Relaxed structures: P21212 Pd7Se4(100) on Fm-3m TiN(100)

2 cells of Pd7Se4(100) on 13 of TiN(100), with [001] along [015]; the film is strained by +4.8% and +1.5% in the plane and −4.5% along its normal. The learned potential PET-MAD placed the film on the substrate, for up to three pairs of terminations. DFT then relaxed up to 6 Å on each side of the interface, with the rest of the substrate held and the rest of the film rigid, and the same atoms of each slab alone.

The interface (78 N, 56 Pd, 32 Se and 78 Ti atoms), relaxed in r2SCAN+rVV10:
244
Lattice="-8.9787 -5.9858 0 5.9858 -8.9787 0 0 0 38.4" pbc="T T F"
N -2.991 -11.972 6.812
N 0.001 -11.972 6.812
N -5.984 -8.979 6.812
N -2.992 -8.979 6.812
N 0.001 -8.979 6.812
N 2.994 -8.979 6.812
N -5.984 -5.986 6.812
N -2.991 -5.986 6.812
N 0.001 -5.986 6.812
N 2.994 -5.986 6.812
N -2.991 -2.993 6.812
N 0.001 -2.993 6.812
N 0.001 0 6.812
Ti -1.496 -13.471 6.995
Ti -4.489 -10.478 6.995
Ti -1.496 -10.478 6.995
Ti 1.497 -10.478 6.995
Ti -7.482 -7.485 6.995
Ti -4.489 -7.485 6.995
Ti -1.496 -7.485 6.995
Ti 1.496 -7.485 6.995
Ti 4.489 -7.485 6.995
Ti -4.489 -4.492 6.995
Ti -1.496 -4.492 6.995
Ti 1.496 -4.492 6.995
Ti -1.496 -1.499 6.995
N -1.497 -13.47 8.976
Ti -2.995 -11.974 8.996
Ti -0.002 -11.974 8.996
N -4.49 -10.477 8.976
N -1.497 -10.477 8.976
N 1.496 -10.477 8.976
Ti -5.988 -8.981 8.996
Ti -2.995 -8.981 8.996
Ti -0.002 -8.981 8.996
Ti 2.991 -8.981 8.996
N -7.482 -7.484 8.976
N -4.49 -7.484 8.976
N -1.497 -7.484 8.976
N 1.496 -7.484 8.976
N 4.489 -7.484 8.976
Ti -5.988 -5.988 8.996
Ti -2.995 -5.988 8.996
Ti -0.002 -5.988 8.996
Ti 2.991 -5.988 8.996
N -4.49 -4.491 8.976
N -1.497 -4.491 8.976
N 1.496 -4.491 8.976
Ti -2.995 -2.995 8.996
Ti -0.002 -2.995 8.996
N -1.497 -1.498 8.976
Ti -0.002 -0.002 8.996
Ti -1.499 -13.468 11.076
N -2.993 -11.973 11.105
N 0 -11.973 11.105
Ti -4.492 -10.475 11.076
Ti -1.499 -10.475 11.076
Ti 1.494 -10.475 11.076
N -5.986 -8.98 11.105
N -2.993 -8.98 11.105
N 0 -8.98 11.105
N 2.992 -8.98 11.105
Ti -7.485 -7.482 11.076
Ti -4.492 -7.482 11.076
Ti -1.499 -7.482 11.076
Ti 1.494 -7.482 11.076
Ti 4.487 -7.482 11.076
N -5.986 -5.987 11.105
N -2.993 -5.987 11.105
N 0 -5.987 11.105
N 2.992 -5.987 11.105
Ti -4.492 -4.49 11.076
Ti -1.499 -4.49 11.076
Ti 1.494 -4.49 11.076
N -2.993 -2.994 11.105
N 0 -2.994 11.105
Ti -1.499 -1.497 11.076
N -0.001 -0.001 11.105
N -1.499 -13.471 13.183
Ti -2.996 -11.98 13.2
Ti -0.007 -11.977 13.209
N -4.491 -10.48 13.2
N -1.499 -10.48 13.2
N 1.493 -10.478 13.178
Ti -5.985 -8.982 13.21
Ti -2.99 -8.986 13.214
Ti 0.002 -8.983 13.215
Ti 2.988 -8.976 13.201
N -7.483 -7.487 13.178
N -4.49 -7.486 13.195
N -1.499 -7.486 13.196
N 1.495 -7.485 13.175
N 4.488 -7.485 13.179
Ti -5.986 -5.988 13.212
Ti -2.993 -5.989 13.208
Ti -0.002 -5.992 13.216
Ti 2.991 -5.989 13.204
N -4.492 -4.492 13.179
N -1.499 -4.493 13.177
N 1.496 -4.491 13.194
Ti -2.999 -2.999 13.209
Ti 0.002 -2.996 13.2
N -1.499 -1.499 13.164
Ti -0.001 -0.003 13.207
Ti -1.505 -13.461 15.297
N -0.002 -11.981 15.338
Ti -4.481 -10.498 15.31
Ti -1.495 -10.506 15.303
Ti 1.481 -10.482 15.293
N 2.986 -8.984 15.336
Ti -7.483 -7.48 15.289
Ti -4.486 -7.484 15.296
Ti -1.5 -7.499 15.296
Ti 1.501 -7.492 15.287
Ti 4.489 -7.484 15.295
N -5.991 -5.988 15.348
N 0 -5.988 15.345
Ti -4.499 -4.495 15.294
Ti -1.501 -4.489 15.29
Ti 1.507 -4.491 15.293
N -2.999 -2.999 15.333
N -0.001 -2.999 15.337
Ti -1.509 -1.495 15.266
N 0 -0.003 15.324
N -2.996 -11.983 15.369
N -5.984 -8.984 15.362
N -2.99 -8.991 15.37
N -0.004 -8.987 15.355
N -2.993 -5.989 15.351
N 2.993 -5.993 15.359
N -4.499 -7.477 17.347
N 1.5 -7.478 17.331
N -1.523 -1.505 17.258
N -1.516 -13.481 17.39
Ti 0.018 -11.976 17.45
N -4.492 -10.488 17.379
N -1.492 -10.486 17.418
N 1.493 -10.496 17.399
Ti -6.013 -8.958 17.431
Ti -2.985 -9.019 17.421
Ti 0.047 -8.982 17.424
Ti 3.001 -8.99 17.425
N -7.492 -7.494 17.385
N -1.476 -7.468 17.418
N 4.483 -7.513 17.38
Ti -6.014 -5.969 17.41
Ti -0.011 -5.982 17.36
Ti 2.984 -6.044 17.44
Ti -2.995 -5.941 17.434
N -4.466 -4.498 17.369
N -1.493 -4.499 17.367
N 1.481 -4.488 17.388
Ti -2.999 -2.973 17.365
Ti -0.01 -2.975 17.395
Ti -0.01 -0.031 17.386
Ti -3.003 -12.046 17.528
Pd -4.262 -7.508 19.398
Pd -4.584 -10.44 19.512
Pd 1.543 -4.585 19.486
Pd -1.736 -10.61 19.572
Pd -1.543 -7.81 19.578
Pd -1.266 -3.291 19.755
Se -0.699 -0.912 19.833
Se 0.134 -12.455 19.986
Pd 2.941 -9.79 20.142
Se 0.964 -8.336 20.058
Pd 3.137 -7.056 20.105
Pd -6.373 -5.915 20.052
Se -2.563 -5.432 20.239
Se -3.351 -12.54 20.307
Se -6.53 -8.355 20.539
Pd -3.763 -3.273 21.196
Pd -0.345 -5.553 21.346
Pd 0.321 -10.287 21.429
Pd -8.482 -5.869 21.601
Pd -4.422 -8.784 21.696
Se -2.031 -8.897 21.766
Pd -4.351 -5.94 21.844
Se 2.039 -5.634 21.813
Pd 0.292 -2.652 21.858
Pd -2.748 -11.153 22.504
Pd 1.66 -7.991 22.595
Se -2.071 -2.59 22.847
Se -6.509 -5.511 23.025
Pd 4.321 -9.157 23.146
Pd 0.017 -12.162 23.3
Pd -0.96 -7.397 23.41
Pd -5.528 -10.471 23.489
Se -3.864 -12.921 23.871
Se 0.672 -9.875 23.928
Se -2.995 -5.955 23.945
Pd -0.822 -4.477 23.969
Se 1.474 -2.924 23.991
Pd -5.313 -7.529 24.07
Pd -8.117 -6.486 24.553
Pd -3.628 -3.493 24.553
Pd -1.627 -9.832 24.811
Pd 2.862 -6.839 24.811
Pd -1.767 -12.729 25.232
Pd 2.723 -9.736 25.232
Se -4.007 -9.513 25.172
Se 0.482 -6.52 25.172
Pd -3.326 -7.3 26.056
Pd 1.164 -4.307 26.056
Se -5.45 -3.989 26.142
Se -0.96 -0.996 26.142
Pd -6.078 -6.329 26.477
Pd -1.589 -3.336 26.477
Pd -5.16 -11.037 26.753
Pd -0.671 -8.044 26.753
Se -6.602 -8.55 27.242
Se -2.113 -5.557 27.242
Se -3.167 -12.556 27.301
Pd -0.845 -10.975 27.324
Se 1.322 -9.563 27.301
Pd 3.644 -7.982 27.324
Pd -8.523 -5.991 27.862
Pd -4.033 -2.998 27.862
Pd -4.37 -8.701 28.126
Pd 0.119 -5.708 28.126
Pd -4.159 -5.731 28.482
Pd 0.331 -2.738 28.482
Se -2.031 -9.11 28.599
Se 2.458 -6.117 28.599
Se -6.514 -5.5 29.271
Se -2.025 -2.507 29.271
Pd -2.903 -11.432 29.441
Pd 1.586 -8.439 29.441
Pd -0.218 -12.152 29.794
Pd 4.272 -9.159 29.794
Pd -5.371 -10.347 30.052
Pd -0.882 -7.354 30.052
Pd -5.173 -7.388 30.498
Pd -0.684 -4.395 30.498
Pd -8.195 -6.497 30.723
Se -3.021 -5.873 30.673
Pd -3.706 -3.504 30.723
Se 1.469 -2.881 30.673
Se -3.64 -13.275 30.921
Se 0.849 -10.282 30.921
Pd -1.598 -9.759 31.072
Pd 2.891 -6.766 31.072
Se -3.921 -9.222 31.599
Se 0.568 -6.229 31.599

The strained slab of P21212 Pd7Se4(100) alone (56 Pd and 32 Se atoms), relaxed in r2SCAN+rVV10:
88
Lattice="-8.9787 -5.9858 0 5.9858 -8.9787 0 0 0 25.92" pbc="T T F"
Se -4.952 -8.682 6.704
Se 0.419 -1.788 7.125
Se -5.418 -4.47 7.293
Pd -2.678 -8.325 7.449
Pd -0.772 -3.924 7.436
Se 2.146 -8.93 7.52
Pd -4.468 -10.863 7.837
Pd -6.244 -6.773 7.75
Se -2.176 -5.918 8.02
Pd -1.852 -1.309 7.959
Se -2.774 -12.574 8.085
Pd 2.058 -3.486 8.056
Pd -0.551 -11.594 8.399
Pd -0.164 -8.742 8.431
Pd -3.42 -3.737 8.389
Pd 3.833 -7.536 8.627
Pd -8.572 -5.94 8.986
Pd -0.06 -5.95 9.171
Se 2.358 -5.665 9.273
Pd -4.619 -8.672 9.409
Pd 1.74 -10.438 9.451
Pd -4.31 -5.997 9.493
Pd 0.109 -2.664 9.688
Se -2.21 -9.126 9.752
Pd -2.845 -11.415 10.361
Pd 1.582 -7.901 10.42
Se -2.231 -2.819 10.424
Se -6.582 -5.627 10.519
Pd 4.305 -9.419 10.782
Pd -0.026 -12.249 10.96
Pd -5.488 -10.537 11.151
Pd -1.077 -7.488 11.206
Se -3.89 -13.231 11.646
Se 0.643 -9.949 11.656
Se -3.087 -6.004 11.656
Pd -0.856 -4.583 11.661
Se 1.464 -2.987 11.673
Pd -5.386 -7.518 11.755
Pd -8.138 -6.529 12.262
Pd -3.649 -3.536 12.262
Pd -1.648 -9.875 12.521
Pd 2.842 -6.882 12.521
Pd -1.787 -12.772 12.941
Pd 2.702 -9.779 12.941
Se -4.028 -9.556 12.881
Se 0.462 -6.563 12.881
Pd -3.346 -7.343 13.766
Pd 1.143 -4.35 13.766
Se -5.47 -4.032 13.851
Se -0.981 -1.039 13.851
Pd -6.099 -6.372 14.187
Pd -1.609 -3.379 14.187
Pd -5.18 -11.08 14.462
Pd -0.691 -8.087 14.462
Se -3.188 -12.599 15.01
Pd -0.866 -11.018 15.033
Se 1.301 -9.606 15.01
Se -6.623 -8.593 14.951
Pd 3.623 -8.025 15.033
Se -2.133 -5.6 14.951
Pd -8.543 -6.034 15.572
Pd -4.054 -3.041 15.572
Pd -4.391 -8.744 15.835
Pd 0.099 -5.751 15.835
Pd -4.179 -5.774 16.192
Pd 0.31 -2.781 16.192
Se -2.052 -9.153 16.308
Se 2.437 -6.16 16.308
Se -6.535 -5.543 16.98
Se -2.045 -2.55 16.98
Pd -2.924 -11.475 17.151
Pd 1.566 -8.482 17.151
Pd -0.238 -12.195 17.503
Pd 4.251 -9.202 17.503
Pd -5.392 -10.39 17.761
Pd -0.902 -7.397 17.761
Pd -5.193 -7.431 18.208
Pd -0.704 -4.438 18.208
Pd -8.216 -6.54 18.432
Se -3.041 -5.916 18.382
Pd -3.727 -3.547 18.432
Se 1.448 -2.924 18.382
Se -3.661 -13.318 18.63
Se 0.828 -10.325 18.63
Pd -1.618 -9.802 18.781
Pd 2.871 -6.809 18.781
Se -3.942 -9.265 19.308
Se 0.548 -6.272 19.308

The interface (78 N, 56 Pd, 32 Se and 78 Ti atoms), relaxed in r2SCAN+rVV10:
244
Lattice="-8.9787 -5.9858 0 5.9858 -8.9787 0 0 0 38.4" pbc="T T F"
N -2.991 -11.972 6.785
N 0.001 -11.972 6.785
N -5.984 -8.979 6.785
N -2.992 -8.979 6.785
N 0.001 -8.979 6.785
N 2.994 -8.979 6.785
N -5.984 -5.986 6.785
N -2.991 -5.986 6.785
N 0.001 -5.986 6.785
N 2.994 -5.986 6.785
N -2.991 -2.993 6.785
N 0.001 -2.993 6.785
N 0.001 0 6.785
Ti -1.496 -13.471 6.968
Ti -4.489 -10.478 6.968
Ti -1.496 -10.478 6.968
Ti 1.497 -10.478 6.968
Ti -7.482 -7.485 6.968
Ti -4.489 -7.485 6.968
Ti -1.496 -7.485 6.968
Ti 1.496 -7.485 6.968
Ti 4.489 -7.485 6.968
Ti -4.489 -4.492 6.968
Ti -1.496 -4.492 6.968
Ti 1.496 -4.492 6.968
Ti -1.496 -1.499 6.968
N -1.497 -13.47 8.949
N -4.49 -10.477 8.949
N -1.497 -10.477 8.949
N 1.496 -10.477 8.949
N -7.482 -7.484 8.949
N -4.49 -7.484 8.949
N -1.497 -7.484 8.949
N 1.496 -7.484 8.949
N 4.489 -7.484 8.949
N -4.49 -4.491 8.949
N -1.497 -4.491 8.949
N 1.496 -4.491 8.949
N -1.497 -1.498 8.949
Ti -2.995 -11.974 8.969
Ti -0.002 -11.974 8.969
Ti -5.988 -8.981 8.969
Ti -2.995 -8.981 8.969
Ti -0.002 -8.981 8.969
Ti 2.991 -8.981 8.969
Ti -5.988 -5.988 8.969
Ti -2.995 -5.988 8.969
Ti -0.002 -5.988 8.969
Ti 2.991 -5.988 8.969
Ti -2.995 -2.995 8.969
Ti -0.002 -2.995 8.969
Ti -0.002 -0.002 8.969
Ti -1.499 -13.468 11.049
Ti -4.492 -10.475 11.049
Ti -1.499 -10.475 11.049
Ti 1.494 -10.475 11.049
Ti -7.485 -7.482 11.049
Ti -4.492 -7.482 11.049
Ti -1.499 -7.482 11.049
Ti 1.494 -7.482 11.049
Ti 4.487 -7.482 11.049
Ti -4.492 -4.49 11.049
Ti -1.499 -4.49 11.049
Ti 1.494 -4.49 11.049
Ti -1.499 -1.497 11.049
N -2.993 -11.973 11.078
N 0 -11.973 11.078
N -5.986 -8.98 11.078
N -2.993 -8.98 11.078
N 0 -8.98 11.078
N 2.992 -8.98 11.078
N -5.986 -5.987 11.078
N -2.993 -5.987 11.078
N 0 -5.987 11.078
N 2.992 -5.987 11.078
N -2.993 -2.994 11.078
N 0 -2.994 11.078
N -0.001 -0.001 11.078
N -1.498 -13.466 13.142
N -7.483 -7.485 13.134
N -4.491 -4.489 13.146
N -1.497 -1.498 13.149
Ti -2.995 -11.968 13.189
Ti -0.008 -11.97 13.173
N -4.492 -10.479 13.158
N -1.5 -10.476 13.173
N 1.495 -10.474 13.174
Ti -5.987 -8.987 13.188
Ti -2.998 -8.983 13.184
Ti -0.007 -8.978 13.195
Ti 2.989 -8.979 13.183
Ti 5.983 -8.978 13.167
N -4.491 -7.486 13.151
N -1.499 -7.487 13.159
N 1.494 -7.485 13.174
N 4.485 -7.484 13.17
Ti -5.985 -5.979 13.17
Ti -2.989 -5.991 13.187
Ti 0 -5.99 13.188
Ti 2.988 -5.991 13.19
N -1.497 -4.492 13.15
N 1.494 -4.493 13.152
Ti -2.996 -2.996 13.176
Ti 0 -2.998 13.175
Ti -1.491 -13.462 15.248
Ti -7.477 -7.487 15.225
N -2.999 -11.97 15.323
N -0.004 -11.97 15.319
Ti -4.496 -10.469 15.278
Ti -1.51 -10.457 15.285
Ti 1.49 -10.489 15.28
N -5.989 -8.987 15.313
N -3.003 -8.982 15.348
N -0.007 -8.98 15.347
N 2.992 -8.982 15.338
Ti -4.483 -7.496 15.264
Ti -1.515 -7.486 15.278
Ti 1.491 -7.486 15.295
Ti 4.486 -7.487 15.275
N -8.978 -5.984 15.296
N -5.984 -5.985 15.295
N -2.996 -5.989 15.284
N -0.003 -5.999 15.329
N 2.987 -5.992 15.338
Ti -4.484 -4.487 15.256
Ti -1.487 -4.501 15.264
Ti 1.488 -4.504 15.268
N -2.987 -3.001 15.311
N 0 -3.003 15.302
Ti -1.495 -1.511 15.262
N -7.475 -7.456 17.222
N -1.501 -13.459 17.297
Ti -2.991 -11.981 17.346
N 1.511 -10.49 17.308
N 4.499 -7.468 17.341
Ti -8.918 -6.025 17.343
Ti -5.976 -5.994 17.339
Ti -3.011 -6.011 17.342
N -4.51 -4.49 17.325
N -1.469 -4.495 17.348
N 1.49 -4.508 17.342
N -1.465 -1.512 17.347
Ti -0.007 -12.032 17.428
N -4.514 -10.492 17.395
N -1.526 -10.489 17.407
Ti -6.015 -8.981 17.357
Ti 3.029 -9.002 17.401
Ti -0.036 -8.933 17.383
N -4.519 -7.475 17.368
N -1.502 -7.484 17.386
N 1.484 -7.508 17.45
Ti -0.004 -5.965 17.416
Ti 2.988 -5.941 17.387
Ti -2.96 -3.027 17.379
Ti 0.013 -2.99 17.38
Ti -3.07 -8.99 17.48
Pd 1.313 -10.536 19.329
Pd 4.797 -7.865 19.368
Pd -1.511 -10.159 19.564
Pd 2.092 -7.249 19.67
Se 1.372 -2.481 19.743
Pd -7.243 -5.974 19.846
Se -3.087 -5.536 19.834
Pd -2.46 -3.178 19.938
Se -0.417 -12.648 20.136
Se -3.765 -8.959 20.212
Se 0.171 -5.741 20.284
Se 3.878 -9.833 20.522
Pd 2.549 -4.552 20.547
Pd -1.794 -7.431 20.657
Pd -2.641 -12.461 21.16
Pd -4.892 -6.184 21.225
Pd -0.226 -3.348 21.34
Se 3.876 -6.432 21.504
Pd 1.765 -9.459 21.607
Se -0.609 -9.353 21.748
Pd -4.477 -3.435 21.689
Pd -0.006 -0.611 21.782
Pd -4.355 -10.187 22.41
Pd 0.203 -7.094 22.522
Se -6.651 -6.728 22.773
Se -2.181 -3.806 22.817
Pd -2.729 -6.2 23.027
Pd 1.888 -3.14 23.025
Pd -1.782 -10.824 23.308
Pd 2.801 -7.753 23.362
Pd -1.929 -13.747 23.817
Se 0.245 -12.319 23.816
Se -3.386 -8.392 23.787
Se 1.151 -5.293 23.829
Pd 2.59 -10.803 23.904
Se 4.749 -9.323 23.873
Pd -5.079 -5.788 24.413
Pd -0.59 -2.796 24.413
Pd -1.09 -8.436 24.673
Pd 3.399 -5.443 24.673
Se -3.201 -11.749 25.035
Se 1.289 -8.756 25.035
Pd -5.443 -8.527 25.087
Pd -0.954 -5.534 25.087
Pd 0.613 -10.972 25.924
Pd 5.103 -7.979 25.924
Se -3.253 -5.304 26.001
Se 1.236 -2.311 26.001
Pd -7.12 -5.959 26.336
Pd -2.631 -2.966 26.336
Pd -2.047 -10.224 26.613
Pd 2.442 -7.231 26.613
Se -0.554 -12.743 27.125
Se 3.935 -9.75 27.125
Se -4.048 -8.72 27.146
Se 0.442 -5.727 27.146
Pd -1.885 -7.301 27.164
Pd 2.605 -4.308 27.164
Pd -4.723 -6.33 27.688
Pd -0.233 -3.338 27.688
Pd -2.776 -12.556 28.02
Pd 1.714 -9.563 28.02
Se -0.64 -9.192 28.406
Se 3.85 -6.199 28.406
Pd -4.488 -3.59 28.357
Pd 0.001 -0.597 28.357
Pd -4.247 -9.962 29.227
Pd 0.242 -6.969 29.227
Se -6.635 -6.811 29.208
Se -2.146 -3.818 29.208
Pd -2.71 -6.143 29.561
Pd 1.779 -3.15 29.561
Pd -1.711 -10.84 29.983
Pd 2.778 -7.847 29.983
Pd -1.985 -13.879 30.394
Pd 2.504 -10.886 30.394
Se 0.374 -12.311 30.532
Se 4.863 -9.318 30.532
Se -3.229 -8.191 30.699
Se 1.261 -5.198 30.699
Pd -5.125 -5.76 30.758
Pd -0.635 -2.768 30.758
Pd -0.829 -8.506 31.141
Pd 3.66 -5.513 31.141
Pd -5.442 -8.586 31.424
Pd -0.953 -5.593 31.424
Se -3.017 -12.026 31.621
Se 1.472 -9.033 31.621

The strained slab of P21212 Pd7Se4(100) alone (56 Pd and 32 Se atoms), relaxed in r2SCAN+rVV10:
88
Lattice="-8.9787 -5.9858 0 5.9858 -8.9787 0 0 0 25.6" pbc="T T F"
Se -3.267 -5.71 6.658
Se 1.222 -2.717 6.658
Pd -7.344 -6.366 7.023
Pd -2.855 -3.373 7.023
Pd 0.214 -10.922 7.181
Pd 4.703 -7.929 7.181
Se -0.418 -13.162 7.606
Se 4.071 -10.17 7.606
Pd -2.38 -10.079 7.817
Se -4.406 -8.739 7.775
Pd 2.109 -7.086 7.817
Se 0.083 -5.746 7.775
Pd -1.859 -7.233 7.942
Pd 2.63 -4.24 7.942
Pd -4.922 -6.315 8.327
Pd -0.433 -3.323 8.327
Pd -2.47 -12.656 8.747
Pd 2.019 -9.663 8.747
Se -0.411 -9.322 9.027
Se 4.079 -6.329 9.027
Pd -4.426 -3.634 9.104
Pd 0.063 -0.641 9.103
Pd -4.347 -10.053 9.91
Pd 0.142 -7.06 9.91
Se -6.613 -6.753 10.079
Se -2.123 -3.76 10.08
Pd -2.742 -6.106 10.322
Pd 1.748 -3.113 10.322
Pd -1.666 -10.785 10.647
Pd 2.823 -7.792 10.647
Pd -1.891 -13.792 11.199
Se 0.269 -12.344 11.186
Pd 2.598 -10.799 11.199
Se 4.759 -9.351 11.186
Se -3.349 -8.262 11.188
Se 1.14 -5.269 11.188
Pd -5.075 -5.797 11.748
Pd -0.585 -2.804 11.748
Pd -1.086 -8.444 12.007
Pd 3.404 -5.451 12.007
Se -3.196 -11.757 12.37
Se 1.293 -8.764 12.37
Pd -5.439 -8.535 12.421
Pd -0.949 -5.542 12.421
Pd 0.617 -10.98 13.258
Pd 5.107 -7.987 13.258
Se -3.249 -5.312 13.336
Se 1.241 -2.319 13.336
Pd -7.116 -5.967 13.671
Pd -2.627 -2.974 13.671
Pd -2.043 -10.232 13.947
Pd 2.446 -7.239 13.947
Se -0.55 -12.751 14.459
Se 3.94 -9.758 14.459
Se -4.043 -8.728 14.481
Pd -1.88 -7.309 14.499
Se 0.446 -5.735 14.481
Pd 2.609 -4.316 14.499
Pd -4.718 -6.339 15.022
Pd -0.229 -3.346 15.022
Pd -2.772 -12.564 15.354
Pd 1.718 -9.571 15.354
Se -0.635 -9.2 15.741
Se 3.854 -6.207 15.741
Pd -4.484 -3.598 15.692
Pd 0.005 -0.605 15.692
Se -6.631 -6.819 16.542
Se -2.141 -3.826 16.542
Pd -4.243 -9.97 16.561
Pd 0.246 -6.977 16.561
Pd -2.706 -6.151 16.896
Pd 1.784 -3.158 16.896
Pd -1.707 -10.848 17.317
Pd 2.782 -7.855 17.317
Pd -1.981 -13.887 17.728
Pd 2.508 -10.894 17.728
Se 0.378 -12.319 17.866
Se 4.868 -9.326 17.866
Se -3.224 -8.2 18.033
Se 1.265 -5.207 18.033
Pd -5.12 -5.769 18.092
Pd -0.631 -2.776 18.092
Pd -0.824 -8.514 18.476
Pd 3.665 -5.521 18.476
Pd -5.438 -8.594 18.759
Pd -0.949 -5.601 18.759
Se -3.013 -12.034 18.956
Se 1.476 -9.042 18.956
